Relaxed structures from a DFT study of the gas-phase ligand exchange AlH(CH3)2 + AlH3 → AlH2(CH3) + AlH2(CH3)

They can include metastable forms and fragments. Learned potentials proposed many of the starting structures.

A free molecule (1 Al, 1 C and 5 H atoms, singlet), relaxed in ωB97X-D3(BJ):
7
pbc="F F F"
Al -0.944 0.006 -0.472
C 0.806 0.016 0.382
H 0.997 -0.968 0.85
H 1.633 0.208 -0.32
H 0.862 0.759 1.196
H -1.092 -0.125 -2.049
H -2.262 0.104 0.412

The products' complex (2 Al, 2 C and 10 H atoms, singlet), relaxed in ωB97X-D3(BJ):
14
pbc="F F F"
Al -0.208 -0.384 1.218
C -1.647 -1.65 1.544
H -1.266 -2.578 2.004
H -2.399 -1.232 2.234
H -2.165 -1.928 0.612
C 1.647 1.65 -1.543
H 2.399 1.232 -2.233
H 2.165 1.927 -0.61
H 1.267 2.579 -2.003
H 0.74 -0.881 -0.152
Al 0.207 0.384 -1.219
H -0.741 0.881 0.151
H 0.775 0.259 2.277
H -0.775 -0.259 -2.279

The reactants' complex (2 Al, 2 C and 10 H atoms, singlet), relaxed in ωB97X-D3(BJ):
14
pbc="F F F"
Al -0.107 -0.004 0.266
C 1.101 0.596 1.668
H 1.271 -0.197 2.417
H 2.084 0.889 1.266
H 0.689 1.466 2.207
C -1.944 -0.626 0.424
H -2.373 -0.898 -0.554
H -2.011 -1.514 1.075
H -2.592 0.149 0.867
H 0.005 1.102 -1.096
Al 0.86 0.031 -2.135
H -0.1 -0.451 -3.293
H 2.35 0.532 -2.291
H 0.767 -1.075 -0.821
